Relaxed structures from a DFT study of interstitial H near the interface of nitrided SiO2 on the polar faces of 4H-SiC

They can include metastable forms and reference structures, such as a clean host or a free molecule. Learned potentials proposed many of the starting structures, and made any amorphous part.

A periodic cell (C83H4N13O62Si122, charge +1), relaxed in r2SCAN:
284
Lattice="11.0972 0 0 -0.4268 11.089 0 -0.4669 -0.38 26.8402" pbc="T T T"
C 7.989 0.702 0.548
C 2.029 2.059 0.717
C 3.289 7.287 0.697
C 0.211 7.947 0.69
C 10.132 2.939 0.801
C 6.344 6.513 0.758
N 5.008 1.376 0.93
C 1.219 5.056 0.869
N 8.378 8.784 0.892
N 5.409 9.564 0.871
N 2.453 10.248 0.947
N 10.546 10.969 0.903
N 7.098 3.606 0.979
N 4.197 4.282 0.978
N 9.253 5.821 1.013
Si 9.732 1.135 1.308
Si 5.031 7.85 1.279
Si 1.997 8.549 1.333
Si 10.049 9.287 1.297
Si 7.107 10.006 1.252
Si 1.58 0.323 1.359
Si 6.684 1.901 1.353
Si 3.76 2.587 1.362
Si 0.767 3.33 1.427
Si 8.78 4.133 1.434
Si 5.845 4.775 1.438
Si 2.948 5.513 1.427
Si 8.053 7.073 1.404
Si 4.142 10.756 1.361
Si -0.155 6.247 1.467
C 9.688 1.131 3.218
C 6.713 1.854 3.248
C 4.998 7.768 3.201
C 1.996 8.493 3.235
C 10.13 9.235 3.216
C 7.133 10.025 3.188
C 1.582 0.376 3.254
C 3.716 2.589 3.264
C 0.749 3.331 3.299
C 8.836 4.085 3.305
C 5.86 4.825 3.309
C 2.886 5.56 3.3
C -0.115 6.283 3.322
C 7.985 7.053 3.284
C 4.146 10.73 3.252
Si 8.842 10.484 3.844
Si 6.281 0.137 3.875
Si 3.291 0.867 3.889
Si 0.304 1.602 3.885
Si 8.411 2.35 3.89
Si 5.429 3.086 3.9
Si 2.457 3.825 3.915
Si 10.552 4.557 3.925
Si 7.561 5.324 3.923
Si 4.586 6.059 3.907
Si 1.595 6.782 3.908
Si 9.695 7.533 3.906
Si 6.704 8.293 3.857
Si 3.715 9.002 3.86
Si 0.727 9.736 3.872
C 6.282 0.134 5.782
C 3.296 0.87 5.79
C 0.305 1.604 5.785
C 8.416 2.347 5.789
C 5.434 3.089 5.795
C 2.451 3.829 5.806
C 10.554 4.563 5.811
C 7.564 5.317 5.81
C 4.582 6.056 5.802
C 1.593 6.784 5.804
C 9.696 7.528 5.799
C 6.701 8.275 5.77
C 3.718 8.999 5.773
C 0.733 9.734 5.776
C 8.842 10.477 5.758
Si 1.589 0.369 6.394
Si 9.694 1.108 6.391
Si 6.71 1.857 6.41
Si 3.73 2.595 6.412
Si 0.74 3.33 6.41
Si 8.84 4.078 6.41
Si 5.857 4.818 6.42
Si 2.877 5.556 6.42
Si -0.119 6.295 6.415
Si 7.985 7.043 6.414
Si 5.001 7.778 6.41
Si 2.014 8.508 6.411
Si 10.123 9.252 6.401
Si 7.134 9.992 6.395
Si 4.149 10.725 6.402
C 1.594 0.367 8.288
C 9.694 1.106 8.284
C 6.71 1.862 8.309
C 3.734 2.599 8.302
C 0.741 3.331 8.304
C 8.839 4.082 8.294
C 5.857 4.815 8.317
C 2.876 5.553 8.313
C -0.121 6.296 8.306
C 7.989 7.038 8.314
C 5 7.771 8.308
C 2.013 8.506 8.314
C 10.125 9.251 8.301
C 7.132 9.986 8.296
C 4.149 10.725 8.307
Si -0.112 -0.116 8.91
Si 7.982 0.621 8.914
Si 5.003 1.364 8.935
Si 2.035 2.087 8.899
Si 10.108 2.84 8.883
Si 7.142 3.59 8.941
Si 4.154 4.323 8.95
Si 1.166 5.073 8.919
Si 9.274 5.8 8.937
Si 6.279 6.542 8.941
Si 3.296 7.275 8.947
Si 0.302 8.015 8.941
Si 8.417 8.765 8.93
Si 5.426 9.488 8.935
Si 2.443 10.227 8.93
C -0.105 -0.109 10.821
C 7.972 0.62 10.816
C 4.999 1.367 10.84
C 2.043 2.077 10.787
C 10.104 2.833 10.758
C 7.157 3.596 10.849
C 1.165 5.07 10.817
C 9.281 5.799 10.848
C 6.282 6.542 10.843
C 8.42 8.773 10.829
C 5.417 9.478 10.841
C 2.446 10.213 10.848
C 4.16 4.326 10.863
C 3.287 7.268 10.853
C 0.292 8.013 10.854
Si 0.731 3.313 11.27
Si 1.616 0.362 11.422
Si 9.68 1.116 11.367
Si 6.706 1.874 11.446
Si 7.994 7.044 11.441
Si 7.117 9.983 11.447
Si 3.723 2.605 11.473
Si 8.88 4.072 11.471
Si 5.878 4.822 11.486
Si 2.866 5.548 11.489
Si -0.117 6.283 11.497
Si 4.991 7.748 11.491
Si 1.997 8.484 11.479
Si 10.123 9.265 11.462
Si 4.156 10.724 11.459
C 0.731 3.252 13.081
C 9.677 1.11 13.289
C 6.707 1.885 13.318
C 8.005 7.059 13.307
C 7.099 9.993 13.337
C 3.712 2.622 13.389
C 8.941 4.066 13.423
C 5.92 4.834 13.403
C 2.848 5.528 13.402
C -0.109 6.281 13.439
C 4.972 7.725 13.417
C 1.985 8.482 13.364
C 10.118 9.304 13.372
C 4.145 10.718 13.351
C 1.623 0.353 13.463
Si 0.303 1.582 13.545
Si 8.418 2.367 13.94
Si 2.308 3.801 13.935
Si 3.694 8.988 13.936
Si 8.781 10.497 13.94
Si 6.264 0.16 13.954
Si 3.36 0.896 14.009
Si 5.452 3.133 14.01
Si -0.332 4.481 14.003
Si 7.667 5.344 13.955
Si 9.677 7.589 13.966
Si 6.696 8.255 13.978
Si 4.566 5.97 14.057
Si 1.588 6.753 14.093
Si 0.724 9.699 14.064
C 1.063 3.927 15.402
H 6.706 8.26 15.459
O 3.64 0.977 15.633
O 8.44 2.164 15.569
O 7.922 5.506 15.568
O 3.488 8.966 15.556
O 8.555 10.726 15.567
N 6.307 0.414 15.695
H 0.744 2.906 15.676
O 4.537 5.672 15.693
N 9.493 7.831 15.67
N 5.396 3.108 15.767
N 0.741 9.468 15.809
N 1.617 6.846 15.866
Si 7.931 0.739 16.207
Si 5.063 1.469 16.311
Si 2.136 8.473 16.312
H 1.342 4.382 16.35
Si 8.934 6.405 16.464
Si 5.017 4.506 16.748
Si -0.626 8.837 16.7
O 10.291 5.527 16.753
Si 0.581 6.311 17.192
O 6.119 5.201 17.717
O 0.03 7.754 17.725
O 7.918 0.858 17.78
O 3.917 3.935 17.833
O 8.148 6.895 17.754
O 2.603 8.449 17.834
O 9.77 9.767 17.816
O 4.896 1.519 17.92
Si 6.833 6.394 18.547
O 1.143 5.702 18.605
O 5.87 7.683 18.726
Si 3.988 2.597 18.766
O 0.236 0.722 18.867
O 2.497 2.017 18.96
Si 9.995 10.511 19.236
Si 7.602 0.387 19.292
O 5.996 10.358 19.328
O 2.021 10.453 19.329
Si 2.439 8.892 19.37
Si 1.696 0.779 19.58
O 8.972 -0.265 19.801
Si 5.49 8.866 19.773
O 7.431 5.838 19.93
Si 0.669 6.402 20.037
O 3.902 8.84 20.039
O 7.407 1.748 20.133
O 10.129 6.238 20.111
O 1.405 7.868 20.095
O 4.618 2.805 20.225
O -0.381 9.841 20.561
Si 8.796 5.536 20.752
O 8.915 3.908 20.85
O 1.43 0.881 21.187
O 6.202 8.47 21.159
Si 7.912 2.724 21.339
O 1.186 5.673 21.39
Si 5.125 2.621 21.75
Si 0.209 10.692 21.839
O 6.54 3.398 21.899
O 5.442 1.079 22.161
O 8.567 6.144 22.22
O 7.588 10.436 22.167
O 8.645 1.85 22.494
Si 6.599 9.217 22.521
O 10.521 0.065 22.776
O 3.98 3.124 22.756
O 1.257 9.912 22.799
Si 8.963 0.342 23.003
Si 1.293 5.79 22.997
O 5.308 9.819 23.277
O 2.351 6.925 23.445
Si 5.275 0.25 23.544
O 1.828 4.377 23.541
Si 7.726 6.614 23.497
O 7.336 8.168 23.456
O 6.393 5.709 23.667
O -0.1 6.135 23.732
O 3.711 0.238 23.868
Si 3.179 3.668 24.039
Si 2.034 10.362 24.158
O 8.616 0.024 24.57
O 4.591 7.322 24.709
O 6.131 0.885 24.787
O 4.193 4.686 24.783
Si 5.295 5.863 24.832
O 8.634 6.535 24.812
Si 2.993 7.528 24.792
O 2.575 9.064 24.93
O 1.503 0.132 25.129
O 2.643 2.541 25.071
Si 10.126 6.054 25.093
O -0.056 2.16 25.21
O 8.266 2.378 25.354
Si 7.596 0.876 25.514
O 9.986 4.473 25.465
Si 1.422 1.654 25.679
Si 9.734 2.915 25.821
O 2.522 6.706 26.121
O -0.288 7.146 26.122
O 6.134 5.854 26.21
H 0.795 4.682 26.618

A periodic cell (C83H4N13O62Si122, charge +1), relaxed in r2SCAN:
284
Lattice="11.0972 0 0 -0.4268 11.089 0 -0.4669 -0.38 26.8402" pbc="T T T"
C 7.988 0.702 0.549
C 2.029 2.058 0.718
C 3.288 7.287 0.697
C 0.21 7.946 0.69
C 10.132 2.939 0.802
C 6.343 6.512 0.758
N 5.008 1.376 0.93
C 1.218 5.056 0.869
N 8.378 8.784 0.893
N 5.409 9.564 0.871
N 2.452 10.248 0.947
N 10.546 10.969 0.904
N 7.098 3.606 0.98
N 4.197 4.282 0.979
N 9.253 5.821 1.013
Si 9.732 1.135 1.309
Si 5.03 7.85 1.279
Si 1.996 8.548 1.333
Si 10.049 9.286 1.297
Si 7.107 10.006 1.253
Si 1.579 0.323 1.36
Si 6.684 1.9 1.353
Si 3.76 2.587 1.363
Si 0.767 3.33 1.428
Si 8.78 4.133 1.434
Si 5.845 4.775 1.439
Si 2.948 5.513 1.428
Si 8.052 7.073 1.404
Si 4.142 10.756 1.361
Si -0.155 6.247 1.467
C 9.687 1.131 3.219
C 6.713 1.854 3.249
C 4.997 7.768 3.201
C 1.996 8.493 3.235
C 10.129 9.235 3.216
C 7.133 10.025 3.189
C 1.581 0.376 3.254
C 3.716 2.589 3.264
C 0.749 3.331 3.299
C 8.835 4.085 3.305
C 5.859 4.824 3.309
C 2.886 5.56 3.3
C -0.115 6.283 3.322
C 7.984 7.052 3.284
C 4.146 10.73 3.253
Si 8.841 10.484 3.844
Si 6.281 0.137 3.875
Si 3.291 0.867 3.89
Si 0.303 1.602 3.885
Si 8.411 2.35 3.89
Si 5.429 3.086 3.9
Si 2.457 3.825 3.915
Si 10.551 4.557 3.925
Si 7.561 5.324 3.923
Si 4.586 6.058 3.907
Si 1.595 6.782 3.908
Si 9.695 7.533 3.906
Si 6.704 8.293 3.857
Si 3.715 9.002 3.86
Si 0.726 9.736 3.872
C 6.282 0.134 5.782
C 3.295 0.869 5.79
C 0.305 1.604 5.785
C 8.416 2.347 5.79
C 5.434 3.089 5.795
C 2.45 3.829 5.806
C 10.554 4.563 5.811
C 7.563 5.317 5.81
C 4.582 6.056 5.802
C 1.592 6.784 5.804
C 9.696 7.528 5.799
C 6.701 8.275 5.771
C 3.717 8.999 5.773
C 0.733 9.734 5.776
C 8.842 10.477 5.758
Si 1.588 0.369 6.394
Si 9.694 1.108 6.392
Si 6.71 1.857 6.411
Si 3.73 2.595 6.412
Si 0.74 3.33 6.41
Si 8.839 4.078 6.41
Si 5.857 4.818 6.421
Si 2.877 5.556 6.42
Si -0.12 6.295 6.415
Si 7.985 7.043 6.414
Si 5 7.778 6.41
Si 2.014 8.508 6.411
Si 10.123 9.251 6.401
Si 7.133 9.992 6.396
Si 4.148 10.725 6.402
C 1.593 0.367 8.288
C 9.694 1.105 8.284
C 6.709 1.862 8.309
C 3.734 2.599 8.302
C 0.74 3.33 8.304
C 8.838 4.082 8.294
C 5.856 4.815 8.317
C 2.876 5.553 8.313
C -0.121 6.296 8.306
C 7.988 7.038 8.314
C 4.999 7.771 8.308
C 2.013 8.505 8.314
C 10.125 9.251 8.301
C 7.132 9.986 8.296
C 4.149 10.724 8.307
Si -0.112 -0.116 8.91
Si 7.982 0.621 8.914
Si 5.002 1.364 8.935
Si 2.034 2.086 8.899
Si 10.108 2.84 8.883
Si 7.142 3.59 8.941
Si 4.154 4.323 8.95
Si 1.166 5.073 8.919
Si 9.274 5.8 8.937
Si 6.279 6.542 8.941
Si 3.295 7.275 8.947
Si 0.301 8.015 8.941
Si 8.417 8.765 8.93
Si 5.425 9.488 8.935
Si 2.443 10.226 8.93
C -0.105 -0.109 10.821
C 7.971 0.62 10.816
C 4.998 1.366 10.84
C 2.043 2.076 10.787
C 10.103 2.833 10.758
C 7.157 3.596 10.849
C 1.165 5.07 10.817
C 9.28 5.799 10.848
C 6.282 6.542 10.843
C 8.419 8.773 10.829
C 5.417 9.478 10.841
C 2.446 10.213 10.848
C 4.16 4.326 10.863
C 3.287 7.268 10.853
C 0.292 8.013 10.853
Si 0.731 3.313 11.27
Si 1.615 0.362 11.421
Si 9.68 1.116 11.367
Si 6.705 1.874 11.445
Si 7.994 7.044 11.441
Si 7.117 9.983 11.447
Si 3.723 2.605 11.473
Si 8.88 4.072 11.47
Si 5.878 4.822 11.486
Si 2.866 5.547 11.488
Si -0.117 6.283 11.496
Si 4.991 7.747 11.49
Si 1.997 8.484 11.479
Si 10.123 9.265 11.462
Si 4.156 10.724 11.459
C 0.731 3.252 13.08
C 9.677 1.11 13.289
C 6.707 1.885 13.318
C 8.005 7.059 13.307
C 7.098 9.993 13.336
C 3.712 2.622 13.389
C 8.941 4.066 13.423
C 5.92 4.834 13.402
C 2.847 5.528 13.402
C -0.109 6.281 13.439
C 4.972 7.725 13.417
C 1.985 8.482 13.364
C 10.118 9.304 13.371
C 4.145 10.718 13.351
C 1.623 0.353 13.463
Si 0.302 1.582 13.544
Si 8.418 2.367 13.94
Si 2.308 3.801 13.934
Si 3.693 8.988 13.936
Si 8.781 10.497 13.94
Si 6.264 0.16 13.954
Si 3.359 0.896 14.009
Si 5.452 3.133 14.009
Si -0.332 4.481 14.003
Si 7.666 5.344 13.954
Si 9.677 7.589 13.966
Si 6.696 8.255 13.978
Si 4.566 5.97 14.057
Si 1.588 6.753 14.092
Si 0.724 9.698 14.063
C 1.062 3.927 15.402
H 6.705 8.26 15.458
O 3.64 0.977 15.633
O 8.44 2.164 15.569
O 7.922 5.506 15.568
O 3.488 8.966 15.556
O 8.555 10.726 15.566
N 6.307 0.414 15.694
H 0.743 2.906 15.675
O 4.537 5.672 15.692
N 9.493 7.832 15.669
N 5.396 3.108 15.767
N 0.742 9.468 15.809
N 1.616 6.846 15.865
Si 7.931 0.739 16.206
Si 5.063 1.47 16.31
Si 2.136 8.473 16.312
H 1.341 4.382 16.35
Si 8.934 6.405 16.464
Si 5.017 4.506 16.748
Si -0.625 8.837 16.7
O 10.291 5.527 16.752
Si 0.581 6.31 17.191
O 6.119 5.202 17.717
O 0.03 7.753 17.724
O 7.918 0.858 17.779
O 3.918 3.935 17.833
O 8.148 6.895 17.754
O 2.603 8.447 17.833
O 9.772 9.768 17.816
O 4.896 1.519 17.919
Si 6.833 6.395 18.547
O 1.143 5.702 18.604
O 5.87 7.683 18.727
Si 3.988 2.596 18.766
O 0.233 0.724 18.869
O 2.496 2.016 18.957
Si 9.995 10.511 19.236
Si 7.601 0.386 19.291
O 5.994 10.359 19.326
O 2.018 10.452 19.324
Si 2.438 8.892 19.369
Si 1.695 0.779 19.579
O 8.97 -0.269 19.799
Si 5.489 8.866 19.773
O 7.431 5.838 19.93
Si 0.668 6.403 20.037
O 3.901 8.842 20.038
O 7.407 1.746 20.133
O 10.128 6.238 20.11
O 1.404 7.869 20.094
O 4.617 2.804 20.226
O -0.382 9.842 20.562
O 8.915 3.907 20.849
Si 8.795 5.535 20.751
O 1.433 0.88 21.186
O 6.201 8.472 21.16
Si 7.912 2.723 21.339
O 1.185 5.673 21.39
Si 5.124 2.62 21.75
Si 0.209 10.694 21.84
O 6.54 3.398 21.898
O 5.442 1.079 22.162
O 8.566 6.141 22.22
O 7.59 10.436 22.167
O 8.643 1.851 22.494
Si 6.601 9.218 22.521
O 10.522 0.069 22.776
O 3.98 3.123 22.756
O 1.257 9.913 22.8
Si 8.964 0.344 23.004
Si 1.292 5.79 22.997
O 5.312 9.82 23.28
O 2.351 6.924 23.445
Si 5.276 0.25 23.546
O 1.827 4.376 23.54
Si 7.725 6.613 23.496
O 7.338 8.168 23.455
O 6.391 5.71 23.667
O -0.1 6.136 23.732
O 3.712 0.236 23.87
Si 3.178 3.668 24.039
Si 2.034 10.361 24.159
O 8.616 0.025 24.571
O 4.591 7.322 24.711
O 6.131 0.887 24.789
O 4.191 4.686 24.783
Si 5.294 5.863 24.833
O 8.632 6.532 24.812
Si 2.992 7.528 24.793
O 2.573 9.063 24.931
O 1.503 0.132 25.13
O 2.642 2.541 25.071
Si 10.125 6.054 25.093
O -0.057 2.158 25.21
O 8.266 2.379 25.355
Si 7.596 0.877 25.514
O 9.989 4.472 25.466
Si 1.421 1.654 25.679
Si 9.734 2.915 25.821
O 2.52 6.705 26.122
O -0.289 7.146 26.122
O 6.133 5.853 26.211
H 0.795 4.682 26.619

A periodic cell (C83H4N13O62Si122, charge +1), relaxed in r2SCAN:
284
Lattice="11.0972 0 0 -0.4268 11.089 0 -0.4669 -0.38 26.8402" pbc="T T T"
C 7.99 0.707 0.55
C 2.03 2.065 0.719
C 3.289 7.295 0.698
C 0.212 7.954 0.69
C 10.132 2.946 0.802
C 6.345 6.522 0.761
N 5.008 1.385 0.931
C 1.218 5.064 0.871
N 8.378 8.793 0.895
N 5.408 9.574 0.873
N 2.452 10.258 0.949
N 10.547 10.978 0.906
N 7.098 3.615 0.979
N 4.196 4.291 0.981
N 9.253 5.831 1.015
Si 9.732 1.143 1.312
Si 5.03 7.86 1.281
Si 1.996 8.558 1.334
Si 10.05 9.296 1.298
Si 7.107 10.015 1.256
Si 1.579 0.332 1.364
Si 6.684 1.91 1.353
Si 3.76 2.596 1.365
Si 0.766 3.338 1.429
Si 8.78 4.143 1.434
Si 5.845 4.784 1.44
Si 2.947 5.522 1.43
Si 8.052 7.083 1.408
Si 4.141 10.766 1.364
Si -0.155 6.256 1.469
C 9.687 1.142 3.221
C 6.712 1.865 3.249
C 4.996 7.78 3.202
C 1.994 8.506 3.236
C 10.129 9.247 3.218
C 7.132 10.037 3.191
C 1.58 0.388 3.258
C 3.714 2.599 3.267
C 0.748 3.341 3.301
C 8.834 4.096 3.306
C 5.858 4.835 3.311
C 2.884 5.571 3.302
C -0.117 6.295 3.325
C 7.983 7.065 3.287
C 4.144 10.742 3.255
Si 8.84 10.496 3.847
Si 6.279 0.148 3.877
Si 3.288 0.878 3.895
Si 0.302 1.613 3.89
Si 8.409 2.361 3.891
Si 5.426 3.096 3.903
Si 2.455 3.837 3.918
Si 10.55 4.569 3.926
Si 7.56 5.335 3.924
Si 4.584 6.071 3.906
Si 1.593 6.795 3.909
Si 9.694 7.546 3.908
Si 6.701 8.306 3.859
Si 3.713 9.014 3.862
Si 0.725 9.749 3.877
C 6.277 0.147 5.783
C 3.291 0.883 5.797
C 0.302 1.618 5.79
C 8.413 2.36 5.791
C 5.429 3.1 5.8
C 2.447 3.843 5.809
C 10.551 4.578 5.813
C 7.559 5.332 5.811
C 4.578 6.072 5.8
C 1.59 6.801 5.805
C 9.692 7.546 5.801
C 6.696 8.293 5.773
C 3.713 9.014 5.775
C 0.731 9.75 5.783
C 8.838 10.493 5.761
Si 1.585 0.386 6.408
Si 9.691 1.123 6.398
Si 6.707 1.867 6.412
Si 3.723 2.607 6.421
Si 0.737 3.345 6.415
Si 8.836 4.09 6.409
Si 5.85 4.833 6.416
Si 2.874 5.572 6.419
Si -0.123 6.312 6.412
Si 7.979 7.061 6.41
Si 4.995 7.794 6.413
Si 2.012 8.524 6.417
Si 10.119 9.271 6.406
Si 7.13 10.01 6.402
Si 4.144 10.738 6.408
C 1.588 0.388 8.304
C 9.694 1.123 8.29
C 6.706 1.87 8.308
C 3.723 2.611 8.315
C 0.735 3.35 8.309
C 8.831 4.095 8.295
C 5.843 4.833 8.31
C 2.872 5.571 8.31
C -0.126 6.318 8.302
C 7.978 7.06 8.309
C 4.991 7.788 8.312
C 2.011 8.524 8.322
C 10.12 9.277 8.305
C 7.13 10.009 8.304
C 4.144 10.736 8.31
Si -0.115 -0.091 8.937
Si 7.991 0.642 8.936
Si 4.998 1.373 8.936
Si 2.019 2.106 8.927
Si 10.107 2.852 8.889
Si 7.121 3.601 8.918
Si 1.163 5.094 8.912
Si 9.263 5.823 8.914
Si 6.269 6.559 8.936
Si 0.296 8.044 8.932
Si 8.413 8.787 8.932
Si 5.424 9.505 8.942
Si 4.142 4.338 8.95
Si 3.288 7.288 8.957
Si 2.437 10.248 8.95
C -0.105 -0.08 10.847
C 7.999 0.65 10.845
C 4.996 1.371 10.833
C 2.016 2.107 10.83
C 10.1 2.86 10.766
C 7.114 3.606 10.816
C 1.158 5.106 10.803
C 9.262 5.825 10.821
C 6.271 6.556 10.837
C 0.286 8.056 10.845
C 8.416 8.796 10.831
C 5.422 9.492 10.848
C 4.142 4.338 10.863
C 3.279 7.274 10.876
C 2.435 10.241 10.863
Si 0.714 3.365 11.303
Si 6.7 1.88 11.442
Si 8.823 4.083 11.371
Si -0.125 6.334 11.419
Si 7.977 7.073 11.427
Si 1.598 0.388 11.509
Si 9.721 1.154 11.46
Si 3.721 2.607 11.468
Si 5.853 4.839 11.475
Si 2.852 5.544 11.515
Si 4.987 7.763 11.497
Si 1.995 8.511 11.486
Si 10.114 9.305 11.472
Si 7.124 10.013 11.459
Si 4.152 10.732 11.46
C 0.678 3.402 13.133
C 6.704 1.898 13.313
C 8.82 4.088 13.306
C 7.98 7.086 13.295
C 7.122 10.025 13.35
C 4.163 10.709 13.349
C 9.759 1.188 13.374
C 3.722 2.596 13.355
C 5.884 4.846 13.394
C -0.149 6.351 13.401
C 4.968 7.732 13.424
C 1.974 8.484 13.372
C 10.11 9.342 13.385
C 1.626 0.392 13.466
C 2.829 5.485 13.473
Si 10.527 4.604 13.571
Si 8.42 2.366 13.933
Si 7.608 5.376 13.915
Si 3.691 8.992 13.935
Si 6.275 0.171 13.957
Si 3.37 0.87 14.001
Si 0.428 1.759 13.999
Si 5.439 3.134 13.996
Si 2.313 3.683 13.995
Si 9.638 7.643 13.951
Si 6.689 8.289 13.982
Si 8.809 10.572 13.963
Si 4.553 5.979 14.081
Si 1.584 6.741 14.088
Si 0.724 9.737 14.072
C 1.328 2.742 15.45
O 7.964 5.443 15.516
H 6.713 8.271 15.463
O 3.689 0.94 15.623
O 8.416 2.224 15.573
O 3.487 8.962 15.557
O 8.578 10.759 15.598
N 6.337 0.427 15.698
O 4.571 5.693 15.718
N 9.499 7.771 15.662
N 5.382 3.112 15.754
N 0.728 9.426 15.819
H 0.591 3.444 15.862
N 1.646 6.805 15.855
Si 7.952 0.78 16.214
Si 5.086 1.468 16.305
H 1.816 2.234 16.277
Si 2.135 8.453 16.297
Si 9.026 6.285 16.405
O 10.427 5.401 16.572
Si -0.629 8.767 16.706
Si 5.033 4.501 16.752
Si 0.635 6.241 17.168
O 6.16 5.167 17.715
O 0.004 7.644 17.707
O 7.944 0.902 17.788
O 3.937 3.934 17.845
O 8.314 6.676 17.767
O 2.569 8.432 17.822
O 9.757 9.669 17.841
O 4.934 1.526 17.918
Si 6.933 6.33 18.53
O 1.16 5.639 18.596
O 6.057 7.688 18.657
O 0.343 0.605 18.796
Si 4.024 2.592 18.774
O 2.547 1.974 18.97
Si 10.04 10.461 19.224
Si 7.652 0.399 19.294
O 6.07 10.34 19.315
Si 2.505 8.84 19.372
O 2.141 10.413 19.426
Si 1.76 0.722 19.583
Si 5.594 8.827 19.722
O 9.045 -0.21 19.796
O 4.002 8.723 19.949
O 7.457 5.801 19.952
Si 0.701 6.36 20.031
O 10.161 6.207 20.122
O 1.459 7.817 20.084
O 7.424 1.74 20.156
O 4.651 2.819 20.231
O -0.353 9.793 20.559
Si 8.827 5.514 20.773
O 8.95 3.888 20.883
O 6.268 8.439 21.13
O 1.413 0.863 21.171
Si 7.937 2.709 21.364
O 1.213 5.64 21.392
Si 5.146 2.621 21.759
Si 0.22 10.663 21.834
O 6.567 3.387 21.925
O 5.448 1.074 22.154
O 8.59 6.141 22.231
O 7.601 10.43 22.157
O 8.671 1.832 22.514
Si 6.617 9.203 22.497
O 10.533 0.024 22.776
O 3.997 3.123 22.76
O 1.28 9.902 22.796
Si 8.981 0.319 23.009
Si 1.307 5.777 23
O 5.308 9.8 23.226
O 2.359 6.92 23.443
Si 5.287 0.229 23.527
Si 7.739 6.615 23.501
O 7.345 8.167 23.455
O 1.842 4.37 23.556
O 6.407 5.709 23.671
O -0.087 6.126 23.733
O 3.727 0.224 23.868
Si 3.197 3.662 24.047
Si 2.045 10.357 24.16
O 8.632 0.002 24.576
O 4.597 7.32 24.704
O 6.149 0.851 24.773
O 4.21 4.681 24.79
Si 5.306 5.864 24.834
O 8.646 6.542 24.817
Si 2.999 7.524 24.792
O 2.577 9.058 24.936
O 1.512 0.133 25.124
O 2.66 2.533 25.076
Si 10.136 6.053 25.095
O -0.049 2.16 25.211
O 8.274 2.364 25.35
Si 7.608 0.86 25.511
O 9.986 4.471 25.464
Si 1.429 1.654 25.68
Si 9.738 2.913 25.82
O 2.53 6.702 26.123
O -0.279 7.147 26.122
O 6.142 5.866 26.213
H 0.795 4.69 26.621
